Relaxed surfaces of LiGaPt2 (P4/mmm)

Miller indices refer to the conventional cell with roughly a = 4.0 Å, c = 3.5 Å. A slab's termination, or an adsorbate's site, needn't be the most stable one. Unless it was free, the lattice is the bulk crystal's, which may come from another functional.

A (111) slab (4 Ga, 4 Li and 8 Pt atoms), relaxed in RPBE:
16
Lattice="5.3563 0 0 2.2695 4.8518 0 0 0 20.8748" pbc="T T F"
Li 7.559 4.809 6.772
Ga 3.728 2.372 7.064
Pt 6.387 2.404 7.235
Pt 4.884 4.767 7.235
Ga 1.561 0.993 9.346
Pt 4.267 0.984 9.301
Pt 2.699 3.448 9.301
Li 5.356 3.408 9.408
Li 3.087 1.964 11.466
Ga 6.882 4.379 11.529
Pt 5.744 1.924 11.573
Pt 4.176 4.388 11.573
Pt 3.559 0.605 13.64
Pt 2.056 2.968 13.64
Ga 4.715 3 13.81
Li 0.885 0.563 14.103

A (111) slab with H added as an adsorbate (12 Ga, 1 H, 12 Li and 24 Pt atoms), relaxed in RPBE with the first 24 atoms held:
49
Lattice="7.6258 4.8518 0 -0.8173 9.7035 0 0 0 20.8748" pbc="T T F"
Li 2.202 4.809 5.522
Li 7.559 4.809 5.522
Li 4.472 9.661 5.522
Ga 3.728 2.372 5.814
Ga 0.641 7.224 5.814
Ga 5.998 7.224 5.814
Pt 1.031 2.404 5.985
Pt 4.884 4.767 5.985
Pt 3.3 7.256 5.985
Pt 1.797 9.619 5.985
Pt 7.153 9.619 5.985
Pt 5.57 12.107 5.985
Ga 1.561 0.993 8.096
Pt 2.699 3.448 8.051
Pt 1.18 5.836 8.051
Ga 3.831 5.845 8.096
Pt 6.536 5.836 8.051
Pt -0.387 8.3 8.051
Pt 4.969 8.3 8.051
Pt 3.449 10.688 8.051
Ga 6.1 10.697 8.096
Li 0 3.408 8.158
Li 5.356 3.408 8.158
Li 2.269 8.259 8.158
Li 3.108 1.977 10.211
Li 0.015 6.84 10.216
Li 5.385 6.818 10.216
Pt 0.4 1.925 10.317
Ga 1.532 4.389 10.275
Pt 4.198 4.413 10.333
Ga 6.878 4.376 10.316
Pt 2.672 6.784 10.317
Ga 3.807 9.231 10.275
Pt 6.46 9.249 10.317
Pt 1.096 9.251 10.317
Pt 4.959 11.636 10.333
Pt 2.069 2.998 12.373
Pt 0.462 5.493 12.37
Pt 4.354 7.795 12.37
Pt 2.775 10.308 12.373
Ga 4.697 2.988 12.537
Pt 5.869 5.473 12.49
Pt 6.627 12.7 12.49
Ga 1.66 7.865 12.573
Ga 7.01 7.875 12.573
Li 0.969 0.617 12.876
Li 3.158 5.428 12.878
Li 5.437 10.264 12.878
H 6.985 4.444 13.437

A (111) slab with H added as an adsorbate (12 Ga, 1 H, 12 Li and 24 Pt atoms), relaxed in RPBE with the first 24 atoms held:
49
Lattice="7.6258 4.8518 0 -0.8173 9.7035 0 0 0 20.8748" pbc="T T F"
Li 2.202 4.809 5.522
Li 7.559 4.809 5.522
Li 4.472 9.661 5.522
Ga 3.728 2.372 5.814
Ga 0.641 7.224 5.814
Ga 5.998 7.224 5.814
Pt 1.031 2.404 5.985
Pt 4.884 4.767 5.985
Pt 3.3 7.256 5.985
Pt 1.797 9.619 5.985
Pt 7.153 9.619 5.985
Pt 5.57 12.107 5.985
Ga 1.561 0.993 8.096
Pt 2.699 3.448 8.051
Pt 1.18 5.836 8.051
Ga 3.831 5.845 8.096
Pt 6.536 5.836 8.051
Pt -0.387 8.3 8.051
Pt 4.969 8.3 8.051
Pt 3.449 10.688 8.051
Ga 6.1 10.697 8.096
Li 0 3.408 8.158
Li 5.356 3.408 8.158
Li 2.269 8.259 8.158
Li 3.104 1.982 10.224
Li 0.018 6.827 10.214
Li 5.381 6.827 10.217
Pt 0.449 1.956 10.344
Ga 1.528 4.379 10.301
Pt 4.176 4.395 10.322
Ga 6.894 4.404 10.278
Pt 2.662 6.771 10.326
Ga 3.802 9.23 10.285
Pt 1.106 9.256 10.331
Pt 6.456 9.251 10.318
Pt 4.942 11.634 10.302
Pt 0.455 5.483 12.4
Pt 5.826 5.45 12.388
Pt 4.329 7.815 12.388
Pt 2.759 10.329 12.381
Pt 6.604 12.687 12.373
Pt 2.005 3.015 12.522
Ga 3.919 12.693 12.525
Ga 1.631 7.858 12.568
Ga 6.965 7.854 12.567
Li 0.893 0.576 12.878
Li 3.155 5.407 12.927
Li 5.424 10.273 12.859
H 2.405 3.646 13.948

A (111) slab with S added as an adsorbate (12 Ga, 12 Li, 24 Pt and 1 S atoms), relaxed in RPBE with the first 24 atoms held:
49
Lattice="7.6258 4.8518 0 -0.8173 9.7035 0 0 0 20.8748" pbc="T T F"
Li 2.202 4.809 5.522
Li 7.559 4.809 5.522
Li 4.472 9.661 5.522
Ga 3.728 2.372 5.814
Ga 0.641 7.224 5.814
Ga 5.998 7.224 5.814
Pt 1.031 2.404 5.985
Pt 4.884 4.767 5.985
Pt 3.3 7.256 5.985
Pt 1.797 9.619 5.985
Pt 7.153 9.619 5.985
Pt 5.57 12.107 5.985
Ga 1.561 0.993 8.096
Pt 2.699 3.448 8.051
Pt 1.18 5.836 8.051
Ga 3.831 5.845 8.096
Pt 6.536 5.836 8.051
Pt -0.387 8.3 8.051
Pt 4.969 8.3 8.051
Pt 3.449 10.688 8.051
Ga 6.1 10.697 8.096
Li 0 3.408 8.158
Li 5.356 3.408 8.158
Li 2.269 8.259 8.158
Li 0.041 6.808 10.176
Li 5.367 6.856 10.176
Pt 0.408 1.978 10.329
Li 3.104 1.975 10.287
Ga 1.555 4.368 10.288
Pt 4.202 4.38 10.343
Ga 6.937 4.414 10.25
Pt 2.69 6.759 10.31
Pt 1.147 9.235 10.329
Ga 3.798 9.261 10.288
Pt 6.445 9.276 10.31
Pt 4.931 11.654 10.343
Pt 5.921 5.601 12.321
Pt 6.765 12.694 12.321
Pt 0.514 5.467 12.379
Pt 4.353 7.853 12.379
Pt 1.953 2.934 12.481
Ga 5.081 3.233 12.549
Pt 2.668 10.229 12.481
Ga 1.719 7.816 12.606
Ga 6.991 7.949 12.606
Li 0.869 0.553 12.943
Li 3.206 5.392 12.857
Li 5.425 10.323 12.857
S 3.602 2.291 14.08

A (111) slab (12 Ga, 12 Li and 24 Pt atoms), relaxed in RPBE with the first 24 atoms held:
48
Lattice="7.6258 4.8518 0 -0.8173 9.7035 0 0 0 20.8748" pbc="T T F"
Li 2.202 4.809 5.522
Li 7.559 4.809 5.522
Li 4.472 9.661 5.522
Ga 3.728 2.372 5.814
Ga 0.641 7.224 5.814
Ga 5.998 7.224 5.814
Pt 1.031 2.404 5.985
Pt 4.884 4.767 5.985
Pt 3.3 7.256 5.985
Pt 1.797 9.619 5.985
Pt 7.153 9.619 5.985
Pt 5.57 12.107 5.985
Ga 1.561 0.993 8.096
Pt 2.699 3.448 8.051
Pt 1.18 5.836 8.051
Ga 3.831 5.845 8.096
Pt 6.536 5.836 8.051
Pt -0.387 8.3 8.051
Pt 4.969 8.3 8.051
Pt 3.449 10.688 8.051
Ga 6.1 10.697 8.096
Li 0 3.408 8.158
Li 5.356 3.408 8.158
Li 2.269 8.259 8.158
Li 3.105 1.975 10.218
Li 0.019 6.828 10.216
Li 5.375 6.827 10.216
Pt 0.405 1.933 10.317
Ga 1.535 4.384 10.285
Pt 4.191 4.399 10.318
Ga 6.891 4.384 10.286
Pt 2.674 6.783 10.318
Ga 3.804 9.236 10.285
Pt 1.105 9.251 10.317
Pt 6.459 9.252 10.318
Pt 4.943 11.636 10.318
Pt 2.081 2.984 12.388
Pt 0.495 5.475 12.388
Pt 5.855 5.474 12.39
Pt 4.352 7.832 12.388
Pt 2.767 10.324 12.388
Pt 6.622 12.687 12.39
Ga 4.746 3.019 12.564
Ga 1.66 7.873 12.565
Ga 7.017 7.871 12.565
Li 0.914 0.581 12.874
Li 3.176 5.43 12.87
Li 5.447 10.28 12.87
